Relaxed surfaces of La3O3Se (R-3)

Miller indices refer to the conventional cell with roughly a = 7.1 Å, c = 21.4 Å. A slab's termination, or an adsorbate's site, needn't be the most stable one. Unless it was free, the lattice is the bulk crystal's, which may come from another functional.

A (11-23) slab (24 La, 24 O and 8 Se atoms), relaxed in r2SCAN:
56
Lattice="8.2108 0 0 3.0313 11.8383 0 0 0 26.9744" pbc="T T F"
O 7.464 2.293 8.09
O 8.507 6.233 8.083
O 9.53 10.175 8.134
La 5.972 0.562 8.618
La 6.983 4.525 8.615
Se 5.101 7.081 8.585
La 7.989 8.472 8.609
Se 6.121 11.073 8.576
La 1.306 1.769 8.977
La 2.327 5.713 8.977
La 3.359 9.649 9.072
O 8.056 0.06 9.778
O 9.062 3.986 9.766
O 10.062 7.917 9.782
O 5.439 0.708 10.973
O 6.46 4.662 10.973
O 7.439 8.603 10.963
La 4.919 2.948 11.731
La 5.904 6.901 11.719
La 6.905 10.84 11.709
Se 2.098 1.567 11.904
Se 3.109 5.514 11.908
La 7.509 0.161 12.088
La 8.524 4.129 12.113
La 9.531 8.085 12.086
O 8.97 10.313 12.842
O 6.978 2.431 12.869
O 7.972 6.362 12.861
O 4.42 3.077 14.133
O 5.418 7.029 14.114
O 6.412 10.959 14.105
La 2.85 1.391 14.886
La 3.86 5.305 14.888
La 4.866 9.261 14.861
Se 2.07 7.876 15.066
Se 3.082 11.823 15.071
La 8.472 10.443 15.244
La 6.485 2.55 15.266
La 7.486 6.49 15.255
O 4.92 0.845 16.002
O 5.951 4.788 16.012
O 6.93 8.729 16.001
O 2.303 1.493 17.196
O 3.328 5.474 17.193
O 4.329 9.405 17.208
La 1.82 3.742 17.903
La 2.852 7.678 17.997
La 3.873 11.621 17.997
La 4.387 0.99 18.357
Se 7.27 2.317 18.398
La 5.401 4.919 18.365
Se 8.29 6.31 18.389
La 6.407 8.865 18.359
O 3.86 3.216 18.84
O 4.883 7.158 18.892
O 5.927 11.098 18.884

A (10-11) slab (12 La, 12 O and 4 Se atoms), relaxed in r2SCAN:
28
Lattice="7.0553 0 0 -3.5277 7.4143 0 0 0 26.2641" pbc="T T F"
La 1.034 0.808 8.005
O 5.881 0.266 8.129
O -2.507 6.092 8.693
La 2.355 5.481 8.751
Se 0.018 3.421 9.072
La 4.746 1.434 9.772
O 2.377 0.88 9.902
O 1.172 6.535 10.476
La -1.182 5.924 10.604
Se 3.508 3.971 11.154
La 1.158 2.016 11.733
O 5.866 1.427 11.911
O -2.341 7.112 12.407
La 2.366 6.519 12.585
La 4.689 2.574 13.68
O 2.341 1.981 13.857
O 4.717 0.251 14.353
La -1.158 7.077 14.531
Se 3.547 5.122 15.11
La 1.182 3.169 15.661
O -1.172 2.558 15.788
O 1.151 0.798 16.362
La 5.837 0.244 16.492
Se -0.018 5.672 17.192
La 4.7 3.612 17.513
O 2.507 3.001 17.571
O 4.702 1.412 18.136
La 2.494 0.87 18.259

A (11-26) slab (30 La, 30 O and 10 Se atoms), relaxed in r2SCAN:
70
Lattice="10.8256 0 0 -4.5981 11.3221 0 0 0 28.1758" pbc="T T F"
Se 2.669 1.068 7.785
O 4.09 6.079 8.289
O 2.575 9.819 8.284
O 5.804 2.358 8.364
La 5.38 0.09 8.477
La 3.915 3.683 8.487
La 2.373 7.56 8.527
La 5.705 6.698 9.84
La 4.167 10.509 9.83
La 7.274 2.959 9.997
Se -0.672 1.921 10.221
Se -2.196 5.742 10.173
O 3.844 8.162 10.24
O 6.914 0.583 10.267
O 5.365 4.402 10.271
O 2.602 3.344 10.484
O 1.103 7.05 10.462
O -0.413 10.727 10.478
La 2.205 0.869 10.753
La 0.646 4.66 10.941
La -0.898 8.44 10.982
La 5.667 0.111 12.253
La 4.135 3.868 12.254
La 2.609 7.661 12.299
O 3.736 1.507 12.557
O 2.18 5.324 12.657
O 0.677 9.041 12.662
Se 3.976 10.405 12.849
Se 5.512 6.64 12.852
O 1.01 0.422 13.049
O -0.492 4.217 13.004
O -1.994 7.946 13.037
La 9.95 1.84 13.386
La 8.406 5.607 13.417
La 6.896 9.414 13.465
La 2.591 1.033 14.711
La 1.08 4.84 14.759
La -0.464 8.607 14.789
O 0.654 2.502 15.138
O -2.35 10.025 15.127
O -0.847 6.23 15.172
Se 5.511 0.042 15.327
Se 3.974 3.807 15.324
O 8.81 1.406 15.513
O 7.306 5.123 15.518
O 5.751 8.94 15.618
La 6.877 2.786 15.876
La 5.351 6.579 15.922
La 3.819 10.336 15.922
La -0.441 2.008 17.194
La -1.985 5.787 17.235
La -3.544 9.578 17.423
O 8.384 3.397 17.713
O 6.885 7.103 17.692
O 5.301 11.042 17.698
O 5.643 2.285 17.936
O 4.121 6.045 17.905
O 2.573 9.864 17.908
Se 0.856 4.705 18.002
Se -0.667 8.527 17.955
La 2.212 7.489 18.179
La 3.782 3.749 18.336
La 0.721 11.26 18.346
La 7.113 2.887 19.649
La 5.572 6.764 19.689
La 4.106 10.358 19.698
O 3.682 8.089 19.812
O 6.911 0.628 19.892
O 5.396 4.368 19.887
Se 6.817 9.379 20.391
